Relaxed point defects in LaAsTe (Pnma)

Each is one defect in a periodic cell, named by the atoms that it adds and removes. Nearby atoms may have rearranged, and its site needn't be the most stable one. Unless it was free, the lattice is the bulk crystal's, which may come from another functional.

One interstitial Te atom (As16La16Te17, charge +3, atomic moments summing to 0.6 μB), relaxed in r2SCAN+rVV10:
49
Lattice="-7.9009 -8.3577 0 7.9009 -8.3577 0 -7.9009 0 10.343" pbc="T T T"
As 3.402 -5.438 0.016
As 4.627 -11.413 0.437
As 4.77 -7.545 0.477
As -3.033 -11.799 0.57
As -3.203 -6.901 0.563
Te -0.848 -13.481 1.649
Te -0.832 -9.385 1.643
Te -0.728 -5.185 1.594
Te -0.751 -0.951 1.584
La -6.161 -11.461 1.693
La 1.708 -11.424 1.679
La 1.675 -7.364 1.719
La -6.217 -7.135 1.698
La -2.188 -3.082 3.511
Te -4.752 -9.313 3.633
La -2.26 -15.633 3.659
Te -4.742 -13.546 3.674
La -2.259 -11.411 3.74
Te 3.194 -9.385 3.699
La -2.231 -7.234 3.657
Te -4.7 -5.118 3.673
As -7.217 -11.434 4.792
As 0.661 -11.414 4.817
As 0.682 -7.273 4.823
As -7.272 -7.227 4.794
As -8.646 -9.4 5.597
As -0.707 -9.348 5.627
As -8.654 -5.188 5.61
As -0.707 -5.16 5.583
La -5.798 -5.209 6.694
Te -2.986 -3.043 6.702
La -5.744 -13.546 6.827
Te -3.306 -11.446 6.785
La -5.761 -9.352 6.811
Te -11.155 -7.308 6.799
Te -3.3 -7.226 6.788
La -5.753 -0.994 6.812
La -9.591 -13.601 8.743
La -1.843 -9.339 8.702
La -9.754 -5.183 8.736
Te -7.22 -15.629 8.823
Te -7.187 -11.443 8.839
La -9.53 -9.278 8.822
Te -7.135 -7.192 8.844
Te -7.401 -3.105 8.809
As -4.722 -3.412 8.908
As -4.688 -13.404 10.025
As -4.683 -9.41 10.011
Te -12.427 -9.089 10.122

One interstitial Te atom (As16La16Te17, charge -3, atomic moments summing to 0.5 μB), loosely relaxed in r2SCAN+rVV10:
49
Lattice="-7.9009 -8.3577 0 7.9009 -8.3577 0 -7.9009 0 10.343" pbc="T T T"
Te -3.091 -11.432 0.419
As 4.643 -7.48 0.387
As -3.236 -3.033 0.546
As -3.233 -6.569 1.039
La -6.036 -7.356 1.529
Te -0.625 -13.613 1.573
Te -0.639 -9.324 1.641
Te -0.551 -1.186 1.583
La -5.999 -11.626 1.688
La 1.769 -11.449 1.741
La 1.886 -7.378 1.688
Te -0.44 -5.247 1.745
La -2.051 -15.758 3.438
Te -4.569 -9.426 3.634
La -2.082 -3.21 3.648
Te -4.512 -13.655 3.701
La -2.078 -11.517 3.661
Te 3.368 -9.459 3.69
La -2.072 -7.316 3.749
Te -4.707 -5.253 3.752
As -7.131 -11.557 4.832
As -7.116 -7.374 4.772
As 0.75 -11.62 4.854
As 0.712 -7.435 4.869
As -8.484 -9.475 5.535
As -0.604 -9.536 5.642
As -8.567 -5.38 5.589
As -0.524 -5.261 5.654
Te -10.942 -7.416 6.47
Te -3.279 -3.29 6.743
Te -3.217 -11.646 6.802
La -5.688 -9.541 6.833
Te -3.268 -7.465 6.77
La -5.711 -1.171 6.791
La -5.649 -13.764 6.875
La -5.739 -5.382 6.897
La -9.568 -9.571 8.573
Te -7.317 -15.798 8.783
Te -7.154 -11.627 8.845
La -1.787 -9.531 8.778
Te -7.256 -7.459 8.821
La -1.815 -5.376 8.779
Te -7.292 -3.33 8.824
La -9.716 -5.4 8.887
As -11.755 -7.723 9.433
As -12.82 -9.79 9.823
As -4.606 -9.542 10.009
As -4.596 -5.661 9.959
As -4.61 -13.307 10.162

La in place of one As atom (As15La17Te16, charge +2), relaxed in r2SCAN+rVV10:
48
Lattice="-7.9009 -8.3577 0 7.9009 -8.3577 0 -7.9009 0 10.343" pbc="T T T"
As -3.212 -11.488 0.42
As -3.148 -7.326 0.362
As 4.657 -7.313 0.398
As -3.21 -3.144 0.423
La -6.071 -7.319 1.345
Te -0.737 -9.404 1.526
Te -0.733 -5.247 1.529
Te -0.739 -13.64 1.597
La -6.148 -11.501 1.603
La 1.751 -11.512 1.599
La 1.755 -7.33 1.579
Te -0.732 -1.003 1.619
La -2.306 -15.67 3.53
Te -4.68 -13.58 3.59
La -2.202 -11.435 3.571
Te 3.222 -9.407 3.586
Te -4.819 -9.34 3.626
La -2.21 -7.312 3.552
Te -4.815 -5.291 3.634
La -2.205 -3.191 3.568
As 0.707 -7.308 4.733
As -7.171 -11.674 4.752
As 0.724 -11.314 4.757
La -6.888 -7.32 5.321
As -8.469 -9.691 5.492
As -8.474 -4.945 5.49
As -0.688 -9.315 5.558
As -0.681 -5.313 5.559
Te -3.185 -11.562 6.73
Te -11.03 -7.315 6.683
Te -3.471 -7.311 6.678
Te -3.206 -3.068 6.739
La -5.675 -13.66 6.775
La -5.682 -0.968 6.776
La -5.623 -9.771 6.915
La -5.644 -4.861 6.941
Te -7.099 -7.309 8.604
Te -7.241 -15.663 8.713
La -9.6 -9.41 8.68
La -1.82 -9.361 8.71
La -9.598 -5.201 8.685
La -1.814 -5.241 8.704
Te -7.215 -11.612 8.848
Te -7.227 -2.991 8.852
As -12.469 -9.409 9.908
As -12.456 -5.211 9.911
As -4.635 -9.427 9.982
As -4.633 -5.184 9.988

La in place of one As atom (As15La17Te16, charge +4), loosely relaxed in r2SCAN+rVV10:
48
Lattice="-7.9009 -8.3577 0 7.9009 -8.3577 0 -7.9009 0 10.343" pbc="T T T"
As 4.551 -7.314 0.319
As -3.254 -11.477 0.417
As -3.158 -7.306 0.351
As -3.254 -3.14 0.395
La -6.057 -7.316 1.365
Te -0.736 -9.41 1.549
La 1.705 -7.329 1.535
Te -0.729 -5.255 1.52
La -6.176 -11.469 1.601
La 1.728 -11.537 1.598
Te -0.696 -13.655 1.702
Te -0.692 -0.976 1.728
La -2.543 -15.658 3.314
La -2.24 -7.32 3.546
La -2.255 -3.25 3.494
Te -4.761 -13.534 3.567
La -2.241 -11.402 3.553
Te 3.164 -9.458 3.561
Te -4.892 -9.29 3.684
Te -4.889 -5.344 3.696
As -7.221 -11.767 4.788
As 0.691 -11.257 4.802
As 0.665 -7.33 4.767
La -7.494 -7.338 5.083
As -8.618 -9.955 5.594
As -0.733 -9.281 5.592
As -0.739 -5.376 5.578
As -8.558 -4.745 5.623
Te -10.871 -7.311 6.588
La -5.641 -13.672 6.769
Te -3.104 -11.534 6.761
La -5.558 -9.704 6.848
Te -3.279 -7.291 6.761
Te -3.06 -3.051 6.761
La -5.638 -0.951 6.763
La -5.563 -4.917 6.886
Te -7.064 -7.308 8.42
Te -7.168 -15.659 8.729
La -9.567 -5.184 8.736
La -9.637 -13.591 8.806
Te -7.139 -11.57 8.814
La -9.579 -9.38 8.773
La -1.752 -9.354 8.79
Te -7.133 -3.001 8.83
As -12.487 -9.403 9.89
As -4.687 -9.434 9.916
As -12.466 -5.207 9.889
As -4.678 -5.163 9.93

La in place of one As atom (As15La17Te16, charge +6), loosely relaxed in r2SCAN+rVV10:
48
Lattice="-7.9009 -8.3577 0 7.9009 -8.3577 0 -7.9009 0 10.343" pbc="T T T"
As 4.562 -7.297 0.285
As -3.243 -11.481 0.383
As -3.177 -7.305 0.366
As -3.25 -3.151 0.382
La -6.073 -7.31 1.394
Te -0.747 -9.392 1.548
La 1.698 -7.34 1.519
Te -0.737 -5.284 1.531
La 1.713 -11.55 1.609
La 1.708 -3.104 1.586
Te -0.73 -13.638 1.719
Te -0.715 -0.963 1.754
La -2.61 -15.632 3.269
La -2.291 -11.348 3.499
La -2.263 -3.271 3.456
Te -4.807 -13.505 3.571
Te 3.144 -9.481 3.564
La -2.265 -7.309 3.579
Te -4.946 -9.276 3.716
Te -4.929 -5.35 3.72
As -7.206 -11.808 4.792
As 0.696 -11.213 4.79
As 0.683 -7.322 4.754
La -7.673 -7.372 5.114
As -0.77 -13.007 5.568
As -8.699 -10.055 5.634
As -0.728 -9.263 5.577
As -0.716 -5.392 5.582
Te -10.807 -7.305 6.58
Te -2.96 -3.001 6.729
La -5.629 -0.944 6.75
La -5.62 -13.682 6.763
Te -2.973 -11.579 6.763
Te -3.242 -7.307 6.772
La -5.521 -9.699 6.876
La -5.53 -4.924 6.887
Te -7.039 -7.301 8.387
Te -7.12 -15.657 8.735
La -9.595 -13.597 8.8
Te -7.083 -11.568 8.82
La -9.562 -9.355 8.816
La -1.704 -9.344 8.817
La -9.555 -5.22 8.803
Te -7.094 -3.012 8.793
As -4.664 -9.47 9.93
As -12.496 -9.412 9.894
As -12.478 -5.208 9.893
As -4.659 -5.172 9.915

La in place of one As atom (As15La17Te16, charge +1, atomic moments summing to 0.4 μB), loosely relaxed in r2SCAN+rVV10:
48
Lattice="-7.9009 -8.3577 0 7.9009 -8.3577 0 -7.9009 0 10.343" pbc="T T T"
As -3.227 -11.485 0.42
As -3.179 -7.319 0.367
As 4.669 -7.313 0.404
As -3.22 -3.135 0.424
La -6.093 -7.315 1.366
Te -0.723 -9.402 1.531
Te -0.73 -5.252 1.527
Te -0.731 -13.624 1.587
La 1.752 -11.519 1.599
La 1.769 -7.326 1.589
La 1.752 -3.152 1.605
Te -0.722 -1.025 1.593
La -2.247 -15.684 3.553
Te -4.66 -13.582 3.592
La -2.202 -11.447 3.569
Te 3.234 -9.412 3.587
Te -4.8 -9.349 3.623
La -2.204 -7.308 3.553
Te -4.796 -5.28 3.638
La -2.201 -3.177 3.568
As 0.704 -7.312 4.738
As -7.185 -11.655 4.751
As 0.719 -11.332 4.755
La -6.873 -7.318 5.274
As -8.491 -9.667 5.481
As -8.483 -4.952 5.493
As -0.685 -9.324 5.556
As -0.675 -5.306 5.561
Te -3.202 -11.549 6.73
Te -11.061 -7.313 6.699
Te -3.435 -7.314 6.696
Te -3.216 -3.08 6.738
La -5.682 -13.639 6.772
La -5.685 -0.989 6.776
La -5.636 -9.74 6.91
La -5.646 -4.892 6.934
Te -7.122 -7.303 8.611
Te -7.256 -15.661 8.698
La -9.612 -9.408 8.686
La -1.812 -9.375 8.712
La -9.614 -5.197 8.687
La -1.804 -5.229 8.71
Te -7.216 -11.599 8.842
Te -7.225 -3.006 8.848
As -12.475 -9.412 9.91
As -12.458 -5.213 9.914
As -4.631 -9.42 9.986
As -4.626 -5.195 9.982

La in place of one As atom (As15La17Te16, charge +3, atomic moments summing to 0.6 μB), relaxed in r2SCAN+rVV10:
48
Lattice="-7.9009 -8.3577 0 7.9009 -8.3577 0 -7.9009 0 10.343" pbc="T T T"
As -3.243 -11.488 0.421
As -3.151 -7.318 0.353
As 4.585 -7.313 0.356
As -3.238 -3.14 0.414
La -6.057 -7.313 1.343
Te -0.748 -9.406 1.539
La 1.713 -7.319 1.549
Te -0.748 -5.242 1.523
La 1.731 -11.526 1.596
La 1.727 -3.128 1.595
Te -0.711 -13.65 1.662
Te -0.703 -0.981 1.697
La -2.466 -15.655 3.409
La -2.237 -3.222 3.549
Te -4.737 -13.55 3.572
La -2.232 -11.417 3.569
Te 3.179 -9.435 3.566
Te -4.858 -9.313 3.648
La -2.231 -7.306 3.551
Te -4.866 -5.323 3.663
As -7.197 -11.733 4.772
As 0.695 -11.278 4.781
As 0.676 -7.32 4.754
La -7.259 -7.332 5.118
As -8.525 -9.852 5.563
As -0.72 -9.291 5.578
As -0.709 -5.347 5.574
As -8.526 -4.819 5.565
Te -10.943 -7.316 6.625
Te -3.365 -7.303 6.725
La -5.654 -13.661 6.773
Te -3.157 -11.539 6.757
Te -3.168 -3.069 6.759
La -5.664 -0.967 6.772
La -5.59 -9.711 6.874
La -5.611 -4.914 6.898
Te -7.099 -7.308 8.491
Te -7.207 -15.661 8.72
La -9.594 -9.406 8.723
La -9.59 -5.191 8.707
Te -7.177 -11.588 8.825
La -1.785 -9.36 8.762
La -1.778 -5.232 8.756
Te -7.182 -3.003 8.839
As -12.479 -9.409 9.899
As -4.673 -9.421 9.949
As -12.459 -5.203 9.896
As -4.67 -5.178 9.952

La in place of one Te atom (As16La17Te15, charge +1, atomic moments summing to 1.1 μB), loosely relaxed in r2SCAN+rVV10:
48
Lattice="-7.9009 -8.3577 0 7.9009 -8.3577 0 -7.9009 0 10.343" pbc="T T T"
As 4.565 -7.439 0.299
As 4.472 -11.43 0.382
As -3.312 -11.245 0.418
As -3.443 -7.262 0.42
Te -0.57 -9.285 1.549
Te -0.646 -5.331 1.461
La 1.842 -3.234 1.465
Te -0.7 -1.101 1.55
Te -0.747 -13.585 1.605
La 1.716 -11.474 1.661
La -6.2 -7.351 1.661
La 1.895 -7.344 1.757
La -2.167 -11.402 3.457
La -2.148 -7.325 3.523
Te -4.556 -5.213 3.458
La -2.105 -3.158 3.493
La -2.162 -15.687 3.604
Te -4.613 -13.549 3.643
Te -4.652 -9.408 3.561
Te 3.316 -9.449 3.696
As -7.177 -11.493 4.779
As 0.698 -11.464 4.8
As 0.715 -7.306 4.824
As -7.167 -7.306 4.884
As -0.686 -9.394 5.592
As -0.695 -5.239 5.583
As -8.545 -9.368 5.674
As -8.576 -5.234 5.655
La -5.361 -5.099 6.479
Te -3.149 -11.528 6.648
La -5.544 -9.486 6.668
Te -3.079 -7.345 6.683
Te -3.06 -3.046 6.695
La -5.758 -13.588 6.782
Te -11.078 -7.309 6.797
La -5.722 -1.056 6.839
La -7.458 -6.915 8.097
Te -7.19 -3.388 8.69
Te -7.241 -15.635 8.805
Te -7.199 -11.429 8.774
La -1.747 -9.441 8.75
La -9.805 -9.429 8.927
La -1.913 -5.175 8.871
La -10.031 -5.093 8.898
As -4.989 -5.821 9.682
As -4.723 -9.375 9.864
As -4.928 -13.558 9.96
As -12.61 -9.373 9.971

La in place of one Te atom (As16La17Te15, charge +3), relaxed in r2SCAN+rVV10:
48
Lattice="-7.9009 -8.3577 0 7.9009 -8.3577 0 -7.9009 0 10.343" pbc="T T T"
As 4.575 -11.472 0.341
As -3.235 -7.224 0.336
As -3.224 -11.194 0.403
As 4.595 -7.418 0.396
Te -0.607 -5.37 1.36
La 1.873 -3.21 1.446
Te -0.661 -9.323 1.463
Te -0.668 -1.089 1.533
Te -0.729 -13.566 1.572
La 1.759 -11.503 1.627
La -6.159 -7.315 1.576
La 2.012 -7.278 2.122
La -2.112 -11.415 3.492
Te -4.648 -9.401 3.499
La -2.185 -7.289 3.534
Te -4.644 -5.222 3.541
La -2.102 -3.195 3.459
La -2.113 -15.685 3.566
Te -4.545 -13.429 3.738
Te 3.341 -9.538 3.738
As -7.199 -11.466 4.733
As 0.717 -11.457 4.786
As -7.15 -7.289 4.782
As 0.617 -7.272 4.884
As -8.526 -9.38 5.573
As -0.735 -9.389 5.585
As -8.561 -5.254 5.589
As -0.763 -5.22 5.606
La -5.587 -9.445 6.538
Te -3.252 -3.181 6.628
Te -3.196 -11.428 6.653
Te -11.164 -7.258 6.676
Te -3.183 -7.294 6.711
La -5.641 -5.187 6.678
La -5.773 -13.526 6.806
La -5.763 -1.008 6.826
La -9.923 -9.492 8.578
La -9.837 -5.074 8.615
La -1.718 -9.361 8.741
Te -7.188 -3.215 8.72
Te -7.249 -15.563 8.79
Te -7.219 -11.278 8.75
La -1.933 -5.152 8.866
La -7.254 -7.798 9.525
As -5.037 -5.844 9.833
As -4.707 -13.547 9.912
As -4.658 -9.352 9.921
As -12.535 -9.295 9.957

La in place of one Te atom (As16La17Te15, charge +5), loosely relaxed in r2SCAN+rVV10:
48
Lattice="-7.9009 -8.3577 0 7.9009 -8.3577 0 -7.9009 0 10.343" pbc="T T T"
As -3.234 -7.324 0.24
As -3.279 -11.461 0.264
As 4.629 -11.531 0.255
As 4.687 -7.32 0.467
Te -0.569 -9.239 1.292
Te -0.549 -5.423 1.292
La -6.102 -7.321 1.412
La 1.758 -11.503 1.549
La 1.76 -3.146 1.539
Te -0.694 -13.633 1.603
Te -0.685 -1.005 1.601
La 2.021 -7.313 2.272
La -2.173 -3.342 3.224
La -2.153 -11.287 3.254
Te -4.736 -9.355 3.447
La -2.239 -7.313 3.449
Te -4.752 -5.293 3.485
La -2.061 -15.659 3.745
Te -4.458 -13.399 3.689
Te 3.419 -9.589 3.687
As -7.359 -11.749 4.693
As 0.553 -11.267 4.723
As 0.554 -7.315 4.876
As -8.982 -10.071 5.507
As -1.101 -12.945 5.56
As -0.826 -9.296 5.561
As -0.844 -5.364 5.557
La -5.797 -9.511 6.424
La -5.739 -5.108 6.513
Te -3.082 -11.441 6.622
Te -3.071 -3.16 6.601
La -5.757 -13.593 6.723
Te -11.242 -7.303 6.666
Te -3.313 -7.313 6.732
La -5.752 -1.024 6.726
As -7.651 -7.292 7.027
La -9.714 -9.366 8.535
La -9.71 -5.214 8.555
Te -7.143 -15.65 8.712
Te -7.108 -11.39 8.706
Te -7.12 -3.189 8.709
La -9.593 -13.579 8.763
La -1.69 -9.365 8.76
La -6.599 -7.336 9.581
As -4.681 -13.561 9.802
As -12.563 -9.4 9.799
As -4.56 -9.432 9.901
As -4.591 -5.188 9.901

La in place of one Te atom (As16La17Te15, charge -1), loosely relaxed in r2SCAN+rVV10:
48
Lattice="-7.9009 -8.3577 0 7.9009 -8.3577 0 -7.9009 0 10.343" pbc="T T T"
As -3.242 -11.197 0.393
As -3.326 -7.299 0.36
As 4.549 -7.331 0.366
As -3.232 -3.411 0.38
Te -0.508 -9.25 1.42
Te -0.668 -13.528 1.548
La -5.998 -11.571 1.517
La 1.9 -11.434 1.492
Te -0.497 -5.392 1.461
Te -0.662 -1.12 1.547
La -6.158 -7.324 1.596
La 2.037 -7.324 2.053
La -2.097 -11.38 3.448
Te -4.631 -9.396 3.546
La -2.168 -7.314 3.513
Te -4.626 -5.235 3.536
La -2.103 -3.237 3.456
La -2.067 -15.67 3.583
Te -4.488 -13.494 3.711
Te 3.411 -9.511 3.713
As -7.228 -11.606 4.722
As 0.669 -11.405 4.741
As -7.24 -7.337 4.827
As 0.644 -7.322 4.875
As -8.469 -9.441 5.572
As -0.762 -9.371 5.611
As -0.73 -5.257 5.59
As -8.506 -5.127 5.558
La -5.699 -9.411 6.613
La -5.683 -5.226 6.583
Te -3.247 -11.444 6.661
Te -11.191 -7.315 6.706
Te -3.209 -7.321 6.716
Te -3.249 -3.186 6.658
La -5.769 -13.562 6.803
La -5.774 -1.063 6.821
Te -7.237 -11.375 8.743
La -9.861 -9.481 8.66
La -9.861 -5.139 8.67
Te -7.23 -3.26 8.743
Te -7.33 -15.663 8.782
La -1.924 -9.452 8.832
La -1.918 -5.168 8.83
La -7.216 -7.257 9.376
As -4.668 -13.609 9.94
As -4.972 -9.056 9.896
As -4.905 -5.548 9.884
As -12.556 -9.341 9.952

La in place of one Te atom (As16La17Te15, charge +2, atomic moments summing to 0.4 μB), loosely relaxed in r2SCAN+rVV10:
48
Lattice="-7.9009 -8.3577 0 7.9009 -8.3577 0 -7.9009 0 10.343" pbc="T T T"
As -3.267 -7.214 0.338
As 4.61 -11.495 0.351
As -3.243 -11.174 0.387
As 4.635 -7.413 0.43
Te -0.607 -5.374 1.36
Te -0.62 -9.314 1.482
La 1.882 -3.212 1.453
Te -0.664 -1.098 1.529
Te -0.732 -13.555 1.556
La 1.768 -11.5 1.63
La -6.168 -7.308 1.571
La 2.005 -7.291 2.113
La -2.131 -11.405 3.476
Te -4.661 -9.386 3.512
La -2.186 -7.294 3.526
La -2.118 -3.193 3.466
La -2.123 -15.683 3.561
Te -4.644 -5.232 3.552
Te -4.555 -13.453 3.728
Te 3.344 -9.524 3.726
As -7.206 -11.488 4.71
As -7.184 -7.297 4.744
As 0.704 -11.465 4.774
As 0.62 -7.279 4.883
As -8.54 -9.402 5.54
As -0.744 -9.39 5.579
As -8.574 -5.228 5.559
As -0.764 -5.217 5.602
La -5.668 -9.405 6.564
Te -3.258 -3.197 6.64
Te -3.22 -11.413 6.673
Te -11.181 -7.274 6.68
Te -3.182 -7.31 6.705
La -5.677 -5.252 6.687
La -5.776 -13.519 6.795
La -5.767 -1.024 6.82
La -9.909 -9.476 8.596
La -9.837 -5.106 8.6
La -1.718 -9.368 8.736
Te -7.199 -3.237 8.713
Te -7.259 -15.561 8.78
Te -7.225 -11.29 8.762
La -1.944 -5.154 8.855
La -7.094 -7.724 9.561
As -4.71 -13.542 9.908
As -12.555 -9.289 9.947
As -4.943 -5.77 9.89
As -4.608 -9.368 9.953

La in place of one Te atom (As16La17Te15, charge +4, atomic moments summing to 0.5 μB), loosely relaxed in r2SCAN+rVV10:
48
Lattice="-7.9009 -8.3577 0 7.9009 -8.3577 0 -7.9009 0 10.343" pbc="T T T"
As -3.226 -7.335 0.232
As -3.269 -11.464 0.26
As 4.637 -11.542 0.289
As 4.7 -7.331 0.484
Te -0.579 -9.245 1.286
Te -0.566 -5.407 1.323
La -6.102 -7.336 1.388
La 1.757 -11.509 1.55
La 1.765 -3.162 1.537
Te -0.695 -13.637 1.587
Te -0.692 -1.037 1.576
La 2.023 -7.308 2.289
La -2.151 -11.291 3.251
La -2.181 -3.326 3.316
Te -4.732 -9.362 3.431
La -2.239 -7.309 3.455
Te -4.772 -5.311 3.478
La -2.004 -15.696 3.746
Te -4.428 -13.416 3.687
Te 3.42 -9.584 3.693
As -7.328 -11.745 4.653
As 0.543 -11.269 4.721
As 0.55 -7.306 4.878
As -8.75 -9.91 5.413
As -1.097 -12.951 5.57
As -0.833 -9.291 5.56
As -0.842 -5.337 5.551
La -5.849 -9.497 6.405
La -5.751 -5.095 6.52
Te -3.096 -11.445 6.619
Te -3.187 -3.202 6.62
La -5.763 -13.583 6.714
Te -11.247 -7.292 6.655
Te -3.345 -7.345 6.728
La -5.748 -1.039 6.734
As -7.662 -7.25 7.108
La -9.708 -9.392 8.457
La -9.71 -5.215 8.567
Te -7.161 -15.648 8.696
Te -7.12 -11.406 8.705
La -1.731 -5.223 8.723
Te -7.154 -3.174 8.72
La -1.709 -9.367 8.752
La -6.596 -7.325 9.618
As -4.675 -13.567 9.807
As -12.55 -9.406 9.792
As -4.556 -9.434 9.928
As -4.582 -5.196 9.927

As in place of one La atom (As17La15Te16, charge +2), loosely relaxed in r2SCAN+rVV10:
48
Lattice="-7.9009 -8.3577 0 7.9009 -8.3577 0 -7.9009 0 10.343" pbc="T T T"
As -3.234 -11.55 0.403
As 4.922 -11.002 0.428
As -3.507 -7.49 0.368
As 4.672 -7.189 0.391
Te -0.722 -13.67 1.549
La 1.76 -11.581 1.5
Te -0.695 -9.43 1.549
Te -0.986 -1.129 1.45
La -6.177 -11.48 1.611
La 1.765 -7.31 1.596
Te -0.76 -5.221 1.564
As -5.38 -7.386 1.981
La -2.135 -11.535 3.529
La -2.212 -15.657 3.571
Te -4.685 -13.561 3.57
Te 3.202 -9.453 3.572
La -2.105 -7.334 3.576
Te -4.732 -5.288 3.556
La -2.194 -3.164 3.619
Te -4.657 -9.41 3.665
As 0.742 -7.305 4.747
As 0.728 -11.496 4.753
As -7.233 -11.442 4.76
As -7.268 -7.298 4.794
As -0.624 -9.412 5.544
As -8.644 -9.407 5.595
As -8.616 -5.229 5.604
As -0.701 -5.233 5.562
La -5.702 -13.558 6.663
Te -3.269 -11.454 6.743
Te -3.228 -7.248 6.672
Te -3.207 -3.178 6.711
La -5.649 -1.052 6.731
La -5.756 -9.347 6.82
Te -11.09 -7.301 6.782
La -5.759 -5.224 6.819
La -1.749 -9.272 8.587
La -9.649 -13.549 8.738
Te -7.156 -11.502 8.743
La -9.661 -9.46 8.736
Te -6.982 -15.583 8.786
Te -7.273 -7.265 8.809
La -9.735 -5.126 8.797
Te -7.216 -3.071 8.762
As -12.627 -9.575 9.912
As -4.574 -9.235 9.947
As -12.966 -5.72 9.901
As -4.658 -5.183 9.944

As in place of one La atom (As17La15Te16, charge +4), loosely relaxed in r2SCAN+rVV10:
48
Lattice="-7.9009 -8.3577 0 7.9009 -8.3577 0 -7.9009 0 10.343" pbc="T T T"
As -5.204 -8.405 0.13
As -2.943 -12.057 0.397
As 4.734 -11.348 0.372
As 4.685 -7.453 0.36
As -3.672 -6.728 0.759
Te -0.959 -13.565 1.461
La 1.708 -11.541 1.49
Te -0.773 -9.412 1.533
Te -0.634 -5.191 1.509
La 1.847 -3.165 1.5
La 1.768 -7.368 1.56
Te -0.667 -0.992 1.618
As -6.584 -7.692 2.493
Te -4.729 -5.356 3.398
Te 3.19 -9.495 3.536
La -2.103 -7.289 3.531
La -2.181 -3.19 3.52
La -2.335 -15.708 3.636
Te -4.699 -13.566 3.57
La -2.187 -11.477 3.579
Te -4.754 -9.348 3.571
As 0.732 -11.559 4.696
As -7.209 -11.525 4.732
As 0.75 -7.331 4.716
As -7.32 -7.377 4.968
As -0.657 -9.422 5.522
As -0.643 -5.263 5.513
As -8.646 -5.229 5.536
As -8.715 -9.536 5.605
Te -3.198 -7.413 6.62
La -5.677 -1.097 6.632
La -5.633 -13.587 6.702
Te -3.172 -11.503 6.688
La -5.688 -5.277 6.733
Te -3.199 -3.178 6.717
La -5.726 -9.468 6.796
Te -11.096 -7.369 6.86
La -1.703 -5.371 8.559
Te -7.232 -11.547 8.706
La -1.696 -9.414 8.677
Te -7.21 -7.366 8.746
La -9.534 -5.138 8.702
Te -7.03 -3.095 8.74
Te -6.946 -15.736 8.799
La -9.664 -9.51 8.818
As -4.538 -13.235 9.805
As -4.624 -9.418 9.887
As -4.543 -5.437 9.902

As in place of one La atom (As17La15Te16, charge -2), relaxed in r2SCAN+rVV10:
48
Lattice="-7.9009 -8.3577 0 7.9009 -8.3577 0 -7.9009 0 10.343" pbc="T T T"
As 4.664 -11.358 0.426
As 4.653 -7.343 0.436
As -3.176 -11.69 0.465
As -3.33 -6.926 0.532
As -5.459 -8.105 0.847
La 1.727 -3.085 1.535
Te -0.741 -13.634 1.584
La 1.732 -11.575 1.634
Te -0.743 -9.399 1.597
La 1.745 -7.323 1.637
Te -0.678 -5.189 1.576
Te -0.785 -1.027 1.592
La -2.243 -7.246 3.547
La -2.175 -15.665 3.569
Te -4.726 -13.558 3.628
La -2.205 -11.502 3.579
Te -4.67 -9.368 3.557
Te 3.182 -9.4 3.636
La -2.22 -3.123 3.585
Te -4.721 -5.212 3.65
As -7.231 -7.28 4.749
As -7.241 -11.452 4.791
As 0.688 -11.498 4.786
As 0.67 -7.301 4.789
As -8.627 -9.391 5.622
As -0.716 -9.394 5.582
As -8.608 -5.24 5.606
As -0.728 -5.212 5.601
Te -3.327 -11.457 6.723
Te -11.191 -7.335 6.748
Te -3.237 -7.306 6.742
La -5.743 -13.575 6.824
La -5.766 -9.368 6.78
La -5.731 -5.219 6.789
Te -3.212 -3.147 6.781
La -5.752 -1.109 6.797
La -9.757 -5.194 8.72
Te -7.369 -3.182 8.723
Te -7.224 -11.454 8.792
La -1.794 -9.385 8.752
La -9.682 -9.346 8.818
Te -7.213 -7.278 8.799
La -1.748 -5.243 8.778
Te -7.1 -15.712 8.865
As -12.464 -9.913 9.735
As -4.631 -13.351 9.99
As -4.684 -9.379 9.975
As -4.617 -5.298 9.976

As in place of one La atom (As17La15Te16, charge -4), loosely relaxed in r2SCAN+rVV10:
48
Lattice="-7.9009 -8.3577 0 7.9009 -8.3577 0 -7.9009 0 10.343" pbc="T T T"
As -3.207 -11.464 0.409
As 4.686 -11.423 0.358
As -3.234 -7.303 0.403
As 4.645 -7.281 0.376
Te -0.7 -13.677 1.522
Te -0.63 -9.42 1.531
Te -0.687 -5.178 1.518
Te -1.023 -1.1 1.476
La 1.814 -11.64 1.576
La 1.797 -7.277 1.558
La -6.169 -11.294 1.661
As -6.362 -8.336 2.393
La -2.067 -11.549 3.536
La -2.142 -7.269 3.499
La -2.16 -15.619 3.58
Te -4.681 -13.556 3.579
Te 3.213 -9.368 3.575
Te -4.655 -5.261 3.6
La -2.259 -3.166 3.58
Te -4.368 -9.453 3.758
As -7.286 -7.72 4.635
As 0.733 -7.269 4.744
As -7.233 -11.559 4.762
As 0.692 -11.412 4.785
As -8.627 -9.596 5.541
As -0.653 -9.273 5.535
As -0.697 -5.229 5.56
As -8.528 -4.931 5.571
Te -3.347 -11.461 6.716
Te -11.131 -7.297 6.688
Te -3.284 -7.258 6.709
La -5.782 -5.195 6.671
La -5.735 -13.605 6.832
La -5.764 -9.411 6.766
Te -3.293 -3.13 6.759
La -5.741 -1.005 6.797
La -1.799 -9.344 8.638
La -9.706 -9.364 8.741
Te -7.208 -7.264 8.717
La -9.701 -5.162 8.681
La -1.782 -5.217 8.739
Te -7.23 -15.668 8.795
Te -7.21 -11.478 8.787
Te -7.2 -3.081 8.788
As -4.637 -9.371 9.931
As -12.502 -5.302 9.943
As -4.648 -5.141 9.931
As -12.519 -9.37 9.993
